Relaxed surfaces of Ta3C2AuSb (P21/m)

Miller indices refer to the conventional cell with roughly a = 5.4 Å, b = 3.1 Å, c = 12.4 Å, beta = 90.3°. A slab's termination, or an adsorbate's site, needn't be the most stable one. Unless it was free, the lattice is the bulk crystal's, which may come from another functional.

A (001) slab with H added as an adsorbate (4 Au, 8 C, 1 H, 4 Sb and 12 Ta atoms), relaxed in RPBE with the first 20 atoms held:
29
Lattice="3.1939 5.5109 0 -3.1939 5.5109 0 0 0 24.6301" pbc="T T F"
Sb -2.395 6.814 6.115
Sb 0.798 6.814 6.115
Au -0.798 4.085 6.387
Au -0.798 9.596 6.387
Ta 0.798 3.204 8.569
Ta -0.798 5.994 8.56
Ta 2.395 5.994 8.56
Ta 0.798 8.715 8.569
C -0.798 2.294 9.743
C -2.395 5.052 9.736
C 0.798 5.052 9.736
C -0.798 7.805 9.743
Ta 0.798 1.382 11.07
Ta -0.798 4.129 11.061
Ta 0.798 6.893 11.07
Ta -0.798 9.64 11.061
C 0.798 3.217 12.388
C -0.798 5.97 12.394
C 2.395 5.97 12.394
C 0.798 8.728 12.388
Ta -0.785 2.287 13.555
Ta 0.799 5.028 13.586
Ta -2.396 5.057 13.553
Ta -0.812 7.798 13.556
Au 0.799 6.979 15.734
Au 0.798 1.412 15.911
Sb -0.825 4.22 15.987
Sb 2.422 4.219 15.988
H 0.796 1.464 17.567

A (001) slab (4 Au, 8 C, 4 Sb and 12 Ta atoms), relaxed in RPBE with the first 20 atoms held:
28
Lattice="3.1939 5.5109 0 -3.1939 5.5109 0 0 0 24.6301" pbc="T T F"
Sb -2.395 6.814 6.115
Sb 0.798 6.814 6.115
Au -0.798 4.085 6.387
Au -0.798 9.596 6.387
Ta 0.798 3.204 8.569
Ta -0.798 5.994 8.56
Ta 2.395 5.994 8.56
Ta 0.798 8.715 8.569
C -0.798 2.294 9.743
C -2.395 5.052 9.736
C 0.798 5.052 9.736
C -0.798 7.805 9.743
Ta 0.798 1.382 11.07
Ta -0.798 4.129 11.061
Ta 0.798 6.893 11.07
Ta -0.798 9.64 11.061
C 0.798 3.217 12.388
C -0.798 5.97 12.394
C 2.395 5.97 12.394
C 0.798 8.728 12.388
Ta -0.798 2.28 13.595
Ta -2.396 5.07 13.593
Ta 0.799 5.07 13.593
Ta -0.799 7.791 13.596
Au 0.795 3.173 15.77
Au 0.802 8.687 15.769
Sb -0.798 5.919 16.046
Sb 2.395 5.919 16.044
